Computed properties of Au3TaSeS3 (R3m)

This crystal was derived from Au3TaSe4 (P-43m; itself a constructed crystal) by replacing 75% of the Se by S in an ordered pattern.

How was it computed?
Structure relaxed by HSE06 in the program VASP. Relaxed separately: r2SCAN (VASP) and the machine-learned potential PET-OMat-S.

Computing times, on virtual CPUs of a shared Intel Xeon server
Method | k-points | One run
HSE06 (VASP) | 2×2×2 | not given
r2SCAN (VASP) | 4×4×4 | not given
rSCAN (GPAW) | 4×4×4 | 2.8 min on 2 CPUs
PET-OMat-S | n/a | under 1 s on 1 CPU
One run is the wall time to compute the 8-atom cell from scratch, at fixed geometry with those k-points, plus any analysis of its bands, orbitals and charges, which differs between methods. Semilocal runs correct the energies, forces and stresses of HSE06 (VASP) for a coarse k-mesh, and a single run's time leaves them out.

The formation energy's elemental references include the S8 molecule. The HSE06 k-mesh is coarse, which can put its gap about 0.1 eV off.

What does the calculation predict?
Property | HSE06 | r2SCAN | PET-OMat-S
Band gap (eV) | 1.32 | 0.63 | n/a
Formation energy (eV/atom) | −0.427 | −0.398 | −0.359
Volume per atom (Å³) | 26.94 | 26.52 | 27.98
Bulk modulus (GPa) | 34 | 36 | 31
Harmonic-mean electron mass (m_e) | n/a | 0.226 | n/a

In HSE06 the gap is indirect; the valence edge is mainly Au d, S p and Se p; the conduction edge is mainly Au s and S s. Local-orbital PBEsol in the program GPAW disagrees on the band gap, giving 0.24 eV. WC in the program Quantum ESPRESSO disagrees on the band gap, giving 0.29 eV.

What is known of its stability?
At 0 K, PBEsol in the program VASP finds no imaginary vibration at the zone centre, though PET-OMat-S finds a vibration that is very soft or unstable.

Where are the atoms?
data_Au3TaSeS3
_symmetry_space_group_name_H-M 'R3m'
_symmetry_Int_Tables_number 160
_cell_length_a 8.562
_cell_length_b 8.562
_cell_length_c 10.185
_cell_angle_alpha 90
_cell_angle_beta 90
_cell_angle_gamma 120
loop_
_atom_site_label
_atom_site_fract_x
_atom_site_fract_y
_atom_site_fract_z
S1 0.0376 0.5188 0.2452
Se1 0 0 0.2559
Ta1 0 0 0.5005
Au1 0.5005 0.001 0.0026